Relaxed structures from a DFT study of the reaction O-H* + O-Hf(NEtMe)3* → (O)2Hf(NEtMe)2* + HNEtMe (later ligand exchange; following O-H* + Hf(NEtMe)4 → O-Hf(NEtMe)3* + HNEtMe; the grafted Hf is bonded to two O and one OH of the surface) on hydroxylated monoclinic HfO2(001), with 7.6 bridging OH per nm²

They can include metastable forms and reference structures, such as a clean host or a free molecule. Learned potentials proposed many of the starting structures, and made any amorphous part.

A slab (C6H30Hf33N2O72), relaxed in r2SCAN+rVV10 with the first 36 atoms held:
143
Lattice="10.179 0 0 0 10.3684 0 0 0 30" pbc="T T F"
H 3.292 1.962 6
H 8.381 1.962 6.001
H 3.289 7.146 6
H 8.379 7.145 6
O 3.831 1.323 6.473
O 8.92 1.324 6.473
O 3.829 6.508 6.472
O 8.919 6.507 6.472
H 0.565 0.193 6.641
H 5.654 0.192 6.641
H 0.564 5.377 6.64
H 5.653 5.374 6.643
O 4.339 3.886 6.775
O 9.429 3.885 6.775
O 4.34 9.07 6.774
O 9.429 9.07 6.774
O 1.188 0.791 7.1
O 6.277 0.791 7.099
O 1.187 5.975 7.099
O 6.276 5.973 7.1
Hf 2.993 4.966 7.691
Hf 8.083 4.966 7.691
Hf 2.994 10.15 7.691
Hf 8.083 10.15 7.691
Hf 5.069 2.406 7.925
Hf 10.158 2.406 7.924
Hf 5.069 7.59 7.924
Hf 10.158 7.59 7.924
O 1.733 3.438 8.218
O 6.823 3.437 8.218
O 1.733 8.621 8.218
O 6.823 8.621 8.218
O 3.591 1.225 9.029
O 8.681 1.225 9.029
O 3.592 6.409 9.028
O 8.681 6.409 9.028
O 4.032 3.887 9.318
O 9.128 3.891 9.307
O 4.036 9.07 9.308
O 9.122 9.069 9.307
O 5.91 1.636 9.822
O 0.809 1.655 9.84
O 0.811 6.836 9.848
O 5.907 6.818 9.829
Hf 2.456 2.781 10.212
Hf 7.555 2.772 10.193
Hf 2.47 7.953 10.202
Hf 7.55 7.952 10.199
Hf 4.695 0.225 10.65
Hf 9.791 0.21 10.644
Hf 4.692 5.403 10.66
Hf 9.805 5.394 10.667
O 6.374 9.432 10.948
O 1.311 9.45 10.924
O 6.374 4.248 10.951
O 1.317 4.281 10.953
O 3.126 1.329 11.594
O 8.22 1.32 11.582
O 3.123 6.509 11.618
O 8.221 6.512 11.61
O 8.708 3.829 11.846
O 3.627 3.855 11.9
O 3.629 9.007 11.873
O 8.701 9.022 11.864
O 0.357 0.871 12.522
O 5.458 0.932 12.507
O 5.464 6.109 12.52
O 0.341 6.055 12.583
Hf 7.142 4.952 12.799
Hf 2.061 10.125 12.8
Hf 7.134 10.146 12.801
Hf 2.082 4.956 12.876
Hf 9.389 2.387 13.237
Hf 4.288 2.418 13.291
Hf 4.264 7.557 13.29
Hf 9.357 7.586 13.269
O 0.909 3.449 13.567
O 0.854 8.673 13.586
O 5.946 3.55 13.656
O 5.922 8.705 13.657
O 7.81 1.284 14.138
O 2.703 1.278 14.152
O 2.717 6.487 14.217
O 7.752 6.458 14.215
O 8.31 3.936 14.368
O 3.168 9.121 14.416
O 8.24 9.146 14.414
O 3.195 3.97 14.516
O 5.017 1.699 15.189
O 10.082 1.762 15.247
O 5.039 6.883 15.328
O 9.994 7.018 15.273
Hf 1.683 2.757 15.51
Hf 6.75 2.783 15.532
Hf 1.636 7.925 15.507
Hf 6.741 8.001 15.502
Hf 3.752 0.207 15.735
Hf 8.873 5.33 15.714
Hf 8.815 0.247 15.766
O 0.496 4.463 16.143
Hf 3.754 5.411 16.066
O 0.448 9.603 16.328
O 5.599 9.624 16.302
O 5.437 4.097 16.506
H 1.115 5.174 16.51
H 1.1 10.273 16.634
O 2.408 1.254 16.7
O 7.416 1.264 16.686
O 2.133 6.394 16.704
H 6.223 10.302 16.664
O 7.937 3.943 16.888
O 7.502 6.511 16.857
O 2.937 8.961 16.863
O 8.018 9.02 16.964
O 2.754 3.779 17.056
H 8.663 8.394 17.303
H 3.306 3.09 17.435
H 4.96 7.972 17.832
H 2.737 8.961 17.8
Hf 6.577 5.091 17.887
N 4.573 5.93 18.247
C 4.646 7.334 18.654
H 7.09 2.221 18.912
H 3.66 7.688 18.985
H 3.982 4.105 19.112
H 2.739 5.334 19.107
C 3.811 5.172 19.278
H 5.33 7.492 19.5
H 5.592 2.643 19.787
N 7.275 4.792 19.778
H 7.85 6.822 19.753
C 6.661 2.431 19.897
C 7.923 5.933 20.394
H 6.749 1.517 20.487
C 7.371 3.591 20.575
H 8.993 5.752 20.576
H 8.429 3.331 20.739
C 4.143 5.481 20.734
H 5.211 5.379 20.932
H 3.826 6.482 21.03
H 3.609 4.771 21.369
H 7.463 6.199 21.359
H 6.94 3.762 21.576

A slab (C6H30Hf33N2O72), relaxed in r2SCAN+rVV10 with the first 36 atoms held:
143
Lattice="10.179 0 0 0 10.3684 0 0 0 30" pbc="T T F"
H 3.292 1.962 6
H 8.381 1.962 6.001
H 3.289 7.146 6
H 8.379 7.145 6
O 3.831 1.323 6.473
O 8.92 1.324 6.473
O 3.829 6.508 6.472
O 8.919 6.507 6.472
H 0.565 0.193 6.641
H 5.654 0.192 6.641
H 0.564 5.377 6.64
H 5.653 5.374 6.643
O 4.339 3.886 6.775
O 9.429 3.885 6.775
O 4.34 9.07 6.774
O 9.429 9.07 6.774
O 1.188 0.791 7.1
O 6.277 0.791 7.099
O 1.187 5.975 7.099
O 6.276 5.973 7.1
Hf 2.993 4.966 7.691
Hf 8.083 4.966 7.691
Hf 2.994 10.15 7.691
Hf 8.083 10.15 7.691
Hf 5.069 2.406 7.925
Hf 10.158 2.406 7.924
Hf 5.069 7.59 7.924
Hf 10.158 7.59 7.924
O 1.733 3.438 8.218
O 6.823 3.437 8.218
O 1.733 8.621 8.218
O 6.823 8.621 8.218
O 3.591 1.225 9.029
O 8.681 1.225 9.029
O 3.592 6.409 9.028
O 8.681 6.409 9.028
O 4.032 3.887 9.319
O 9.128 3.891 9.307
O 4.036 9.07 9.307
O 9.122 9.069 9.307
O 5.91 1.635 9.822
O 0.808 1.656 9.84
O 0.811 6.836 9.849
O 5.906 6.818 9.83
Hf 2.456 2.78 10.213
Hf 7.554 2.772 10.193
Hf 2.47 7.953 10.202
Hf 7.55 7.952 10.198
Hf 4.695 0.224 10.649
Hf 9.791 0.21 10.644
Hf 4.692 5.403 10.66
Hf 9.805 5.393 10.666
O 1.311 9.451 10.923
O 6.373 4.248 10.951
O 1.318 4.28 10.954
O 6.373 9.43 10.95
O 3.126 1.329 11.594
O 8.219 1.32 11.583
O 3.123 6.508 11.616
O 8.221 6.512 11.608
O 8.708 3.829 11.846
O 3.628 3.854 11.902
O 3.629 9.006 11.872
O 8.7 9.023 11.864
O 0.356 0.871 12.522
O 5.457 0.931 12.507
O 5.463 6.11 12.521
O 0.341 6.053 12.583
Hf 7.141 4.95 12.8
Hf 2.061 10.127 12.8
Hf 7.135 10.147 12.802
Hf 2.082 4.955 12.877
Hf 9.389 2.387 13.238
Hf 4.288 2.416 13.293
Hf 4.263 7.557 13.288
Hf 9.355 7.585 13.266
O 0.91 3.449 13.57
O 0.852 8.673 13.583
O 5.946 3.548 13.656
O 5.918 8.709 13.661
O 7.811 1.284 14.14
O 2.704 1.279 14.154
O 2.72 6.489 14.213
O 7.751 6.457 14.209
O 8.31 3.933 14.368
O 3.165 9.125 14.412
O 8.24 9.147 14.415
O 3.194 3.972 14.521
O 5.019 1.693 15.192
O 10.084 1.762 15.25
O 5.039 6.883 15.338
O 9.993 7.017 15.265
Hf 1.686 2.752 15.513
Hf 6.75 2.78 15.536
Hf 1.633 7.926 15.499
Hf 6.741 8.005 15.502
Hf 3.755 0.2 15.74
Hf 8.88 5.328 15.708
Hf 8.816 0.248 15.771
O 0.498 4.459 16.145
Hf 3.75 5.41 16.072
O 0.452 9.599 16.327
O 5.6 9.619 16.32
O 5.438 4.099 16.498
H 1.12 5.186 16.489
H 1.105 10.261 16.648
O 2.413 1.247 16.702
O 7.416 1.265 16.69
O 2.114 6.386 16.691
H 6.226 10.3 16.673
O 7.517 6.52 16.841
O 7.937 3.949 16.891
O 2.95 8.937 16.855
O 8.023 9.02 16.966
O 2.762 3.771 17.062
H 8.671 8.393 17.298
H 3.317 3.079 17.434
H 2.814 8.86 17.8
Hf 6.583 5.111 17.866
H 4.997 7.968 17.968
N 4.555 5.911 18.238
C 4.621 7.286 18.73
H 1.936 5.085 18.879
H 3.631 7.652 19.035
H 4.21 4.003 19.073
H 9.815 5.833 19.24
C 4.053 5.055 19.345
H 5.261 7.362 19.625
C 2.59 5.248 19.73
H 7.615 6.925 19.66
N 7.254 4.869 19.766
H 2.411 6.249 20.126
H 6.793 2.877 20.196
H 4.678 5.234 20.231
C 9.447 5.991 20.257
C 7.922 6.06 20.271
H 2.331 4.537 20.518
C 7.335 3.72 20.635
H 9.882 6.919 20.637
H 8.366 3.38 20.797
H 9.819 5.17 20.872
H 7.566 6.288 21.289
H 6.891 3.925 21.621

A slab (C6H30Hf33N2O72), relaxed in r2SCAN+rVV10 with the first 36 atoms held:
143
Lattice="10.179 0 0 0 10.3684 0 0 0 30" pbc="T T F"
H 3.292 1.962 6
H 8.381 1.962 6.001
H 3.289 7.146 6
H 8.379 7.145 6
O 3.831 1.323 6.473
O 8.92 1.324 6.473
O 3.829 6.508 6.472
O 8.919 6.507 6.472
H 0.565 0.193 6.641
H 5.654 0.192 6.641
H 0.564 5.377 6.64
H 5.653 5.374 6.643
O 4.339 3.886 6.775
O 9.429 3.885 6.775
O 4.34 9.07 6.774
O 9.429 9.07 6.774
O 1.188 0.791 7.1
O 6.277 0.791 7.099
O 1.187 5.975 7.099
O 6.276 5.973 7.1
Hf 2.993 4.966 7.691
Hf 8.083 4.966 7.691
Hf 2.994 10.15 7.691
Hf 8.083 10.15 7.691
Hf 5.069 2.406 7.925
Hf 10.158 2.406 7.924
Hf 5.069 7.59 7.924
Hf 10.158 7.59 7.924
O 1.733 3.438 8.218
O 6.823 3.437 8.218
O 1.733 8.621 8.218
O 6.823 8.621 8.218
O 3.591 1.225 9.029
O 8.681 1.225 9.029
O 3.592 6.409 9.028
O 8.681 6.409 9.028
O 4.032 3.887 9.319
O 9.128 3.891 9.307
O 4.036 9.07 9.307
O 9.122 9.069 9.307
O 5.91 1.635 9.822
O 0.808 1.656 9.84
O 0.811 6.836 9.849
O 5.907 6.818 9.83
Hf 2.457 2.78 10.212
Hf 7.554 2.772 10.193
Hf 2.47 7.953 10.202
Hf 7.55 7.952 10.198
Hf 4.696 0.224 10.649
Hf 9.791 0.21 10.644
Hf 4.692 5.403 10.66
Hf 9.805 5.393 10.667
O 1.311 9.451 10.923
O 6.373 4.248 10.952
O 1.317 4.279 10.954
O 6.373 9.43 10.95
O 3.126 1.329 11.594
O 8.219 1.32 11.583
O 3.123 6.508 11.616
O 8.221 6.511 11.609
O 8.708 3.829 11.847
O 3.628 3.854 11.902
O 3.629 9.007 11.872
O 8.7 9.023 11.863
O 0.357 0.872 12.522
O 5.458 0.932 12.507
O 5.464 6.11 12.521
O 0.341 6.053 12.583
Hf 7.141 4.95 12.801
Hf 2.062 10.127 12.799
Hf 7.136 10.148 12.802
Hf 2.083 4.955 12.877
Hf 9.39 2.387 13.238
Hf 4.288 2.416 13.292
Hf 4.265 7.558 13.289
Hf 9.354 7.585 13.266
O 0.91 3.45 13.57
O 0.853 8.672 13.582
O 5.946 3.547 13.656
O 5.919 8.71 13.662
O 7.812 1.284 14.14
O 2.704 1.278 14.155
O 2.722 6.489 14.214
O 7.75 6.457 14.212
O 8.31 3.933 14.369
O 3.164 9.125 14.412
O 8.241 9.148 14.414
O 3.193 3.971 14.52
O 5.019 1.691 15.191
O 10.085 1.762 15.25
O 5.042 6.882 15.336
O 9.992 7.016 15.265
Hf 1.687 2.752 15.514
Hf 6.751 2.779 15.535
Hf 1.631 7.928 15.499
Hf 6.743 8.004 15.502
Hf 3.755 0.199 15.741
Hf 8.88 5.327 15.71
Hf 8.818 0.248 15.77
O 0.497 4.458 16.148
Hf 3.746 5.415 16.069
O 0.455 9.6 16.327
O 5.602 9.621 16.317
O 5.434 4.096 16.495
H 1.119 5.187 16.489
O 2.413 1.247 16.702
O 7.417 1.264 16.69
O 2.107 6.385 16.687
H 1.107 10.261 16.65
H 6.228 10.302 16.672
O 7.935 3.948 16.891
O 7.519 6.52 16.85
O 2.954 8.931 16.856
O 8.024 9.02 16.964
O 2.765 3.773 17.062
H 8.667 8.392 17.302
H 3.326 3.085 17.43
H 2.828 8.839 17.801
Hf 6.574 5.107 17.861
H 5.022 7.969 17.917
N 4.55 5.922 18.223
C 4.689 7.296 18.705
H 1.914 5.05 18.864
H 4.176 4.039 19.108
H 3.74 7.69 19.09
C 4.024 5.1 19.345
H 9.836 5.569 19.434
H 5.398 7.356 19.549
C 2.557 5.313 19.697
N 7.185 4.81 19.774
H 7.732 6.82 19.868
H 6.533 2.834 20.001
H 2.359 6.349 19.979
H 4.638 5.3 20.234
C 9.441 5.663 20.448
C 7.931 5.883 20.411
C 7.112 3.589 20.542
H 2.3 4.688 20.556
H 8.098 3.146 20.732
H 9.946 6.499 20.937
H 9.702 4.753 20.989
H 7.551 6.048 21.432
H 6.622 3.748 21.515
